Relaxed structures: R-3m CuInO2(01-12) on I41/amd HfSiO4(100)

2 cells of CuInO2(01-12) on 1 of HfSiO4(100), with [01-1-1] along [001]; the film is strained by −0.6% and −2.1% in the plane and +2.0% along its normal. The learned potential PET-MAD placed the film on the substrate, for up to three pairs of terminations. DFT then relaxed up to 6 Å on each side of the interface, with the rest of the substrate held and the rest of the film rigid, and the same atoms of each slab alone.

The interface (18 Cu, 12 Hf, 18 In, 84 O and 12 Si atoms), relaxed in r2SCAN+rVV10:
144
Lattice="5.9625 0 0 0 6.557 0 0 0 57.6" pbc="T T F"
O 5.711 0.001 7.204
O 4.722 3.277 7.204
O 3.362 1.182 8.257
O 1.109 2.094 8.255
Si 5.926 3.277 8.26
O 1.108 4.462 8.254
O 3.361 5.371 8.255
Si 4.507 6.555 8.261
Hf 3.05 3.277 8.437
Hf 1.419 6.556 8.437
O 4.947 3.279 9.609
O 5.487 6.555 9.609
O 2.587 3.279 10.456
O 1.883 6.555 10.457
Hf 5.941 0 11.66
O 4.043 1.214 11.672
O 0.427 2.063 11.673
Si 1.5 3.277 11.669
Hf 4.493 3.279 11.66
O 0.428 4.492 11.673
O 4.044 5.342 11.672
Si 2.972 6.556 11.669
O 1.904 0 12.884
O 2.567 3.279 12.884
O 5.549 0 13.736
O 4.886 3.279 13.736
Hf 1.491 0 14.949
Si 4.472 0 14.949
O 3.395 1.213 14.949
O 1.077 2.065 14.949
Si 0 3.279 14.949
Hf 2.981 3.279 14.949
O 1.077 4.492 14.949
O 3.395 5.344 14.949
O 5.549 0 16.162
O 4.886 3.279 16.162
O 1.904 0 17.014
O 2.567 3.279 17.014
Hf 0 0 18.228
Si 2.981 0 18.228
O 4.058 1.213 18.228
O 0.414 2.065 18.228
Si 1.491 3.279 18.228
Hf 4.472 3.279 18.228
O 0.414 4.492 18.228
O 4.058 5.344 18.228
O 1.904 0 19.441
O 2.567 3.279 19.441
O 5.549 0 20.293
O 4.886 3.279 20.293
O 3.412 1.216 21.509
O 1.071 2.063 21.502
Si 0.005 3.28 21.498
Hf 2.983 3.279 21.5
O 1.077 4.492 21.485
O 3.407 5.343 21.504
Hf 1.492 6.555 21.5
Si 4.484 6.556 21.523
O 4.905 3.291 22.724
O 5.545 6.537 22.756
O 2.557 3.295 23.549
O 1.914 6.55 23.532
O 4.054 1.198 24.747
O 0.414 2.044 24.823
Si 1.527 3.237 24.802
Hf 4.506 3.263 24.768
O 0.448 4.464 24.825
O 4.056 5.326 24.849
Si 2.96 6.544 24.756
Hf 0.002 6.537 24.861
O 2.663 3.121 25.953
O 1.9 6.481 25.965
O 5.089 0.186 26.983
O 4.965 3.477 26.97
In 3.658 1.938 27.685
In 3.734 5.199 27.688
Cu 0.658 3.561 27.89
Cu 0.71 0.269 28.013
O 2.535 0.32 28.462
O 2.433 3.65 28.472
O 4.367 1.982 29.777
O 4.38 5.223 29.79
Cu 0.147 1.948 30.347
Cu 0.151 5.263 30.37
In 3.149 0.326 30.51
In 3.101 3.607 30.503
O 1.82 1.957 31.11
O 1.826 5.261 31.119
O 3.566 0.327 32.625
O 3.566 3.606 32.625
Cu 5.27 0.338 33.24
In 2.289 1.971 33.241
Cu 5.27 3.616 33.24
In 2.289 5.25 33.241
O 1.01 0.337 33.859
O 1.01 3.616 33.859
O 2.692 1.967 35.392
O 2.692 5.245 35.392
In 1.415 0.332 36.009
Cu 4.395 1.977 36.008
In 1.415 3.611 36.009
Cu 4.395 5.255 36.008
O 0.136 1.977 36.627
O 0.136 5.255 36.627
O 1.817 0.327 38.16
O 1.817 3.606 38.16
Cu 3.521 0.338 38.775
In 0.54 1.971 38.776
Cu 3.521 3.616 38.775
In 0.54 5.25 38.776
O 5.224 0.337 39.394
O 5.224 3.616 39.394
O 0.943 1.967 40.927
O 0.943 5.245 40.927
In 5.628 0.332 41.544
Cu 2.646 1.977 41.543
In 5.628 3.611 41.544
Cu 2.646 5.255 41.543
O 4.349 1.977 42.162
O 4.349 5.255 42.162
O 0.068 0.327 43.695
O 0.068 3.606 43.695
Cu 1.772 0.338 44.31
In 4.753 1.971 44.311
Cu 1.772 3.616 44.31
In 4.753 5.25 44.311
O 3.474 0.337 44.929
O 3.474 3.616 44.929
O 5.239 1.973 46.424
O 5.239 5.252 46.424
Cu 0.995 1.974 46.985
Cu 0.995 5.253 46.985
In 3.992 0.335 47.074
In 3.992 3.613 47.074
O 2.696 1.973 47.608
O 2.696 5.252 47.608
O 4.356 0.333 49.251
O 4.356 3.611 49.251
Cu 0.157 0.334 49.748
Cu 0.157 3.612 49.748
In 2.95 1.975 49.751
In 2.95 5.253 49.751
O 1.852 0.335 50.415
O 1.852 3.613 50.415

The strained slab of R-3m CuInO2(01-12) alone (18 Cu, 18 In and 36 O atoms), relaxed in r2SCAN+rVV10:
72
Lattice="5.9625 0 0 0 6.557 0 0 0 38.4" pbc="T T F"
O 5.219 0.331 7.563
O 5.219 3.609 7.563
Cu 0.952 0.331 8.221
In 4.119 1.97 8.229
Cu 0.952 3.61 8.221
In 4.119 5.249 8.229
O 2.712 0.331 8.717
O 2.712 3.609 8.717
O 4.369 1.97 10.363
O 4.369 5.248 10.363
In 3.078 0.331 10.905
In 3.078 3.609 10.905
Cu 0.107 1.969 10.988
Cu 0.107 5.249 10.988
O 1.829 1.97 11.542
O 1.829 5.249 11.542
O 3.584 0.328 13.048
O 3.584 3.607 13.048
Cu 5.287 0.338 13.664
In 2.307 1.972 13.665
Cu 5.287 3.617 13.664
In 2.307 5.25 13.665
O 1.028 0.338 14.283
O 1.028 3.616 14.283
O 2.709 1.967 15.816
O 2.709 5.246 15.816
In 1.432 0.333 16.432
Cu 4.413 1.978 16.431
In 1.432 3.611 16.432
Cu 4.413 5.256 16.431
O 0.153 1.977 17.05
O 0.153 5.256 17.05
O 1.835 0.328 18.583
O 1.835 3.607 18.583
Cu 3.538 0.338 19.199
In 0.558 1.972 19.2
Cu 3.538 3.617 19.199
In 0.558 5.25 19.2
O 5.241 0.338 19.818
O 5.241 3.616 19.818
O 0.96 1.967 21.351
O 0.96 5.246 21.351
In 5.646 0.333 21.967
Cu 2.664 1.978 21.966
In 5.646 3.611 21.967
Cu 2.664 5.256 21.966
O 4.367 1.977 22.585
O 4.367 5.256 22.585
O 0.086 0.328 24.118
O 0.086 3.607 24.118
Cu 1.789 0.338 24.734
In 4.771 1.972 24.735
Cu 1.789 3.617 24.734
In 4.771 5.25 24.735
O 3.492 0.338 25.353
O 3.492 3.616 25.353
O 5.256 1.974 26.847
O 5.256 5.252 26.847
Cu 1.012 1.975 27.408
Cu 1.012 5.253 27.408
In 4.009 0.335 27.497
In 4.009 3.614 27.497
O 2.714 1.974 28.031
O 2.714 5.252 28.031
O 4.373 0.333 29.675
O 4.373 3.612 29.675
Cu 0.174 0.335 30.172
In 2.968 1.975 30.174
Cu 0.174 3.613 30.172
In 2.968 5.254 30.174
O 1.869 0.335 30.838
O 1.869 3.614 30.838
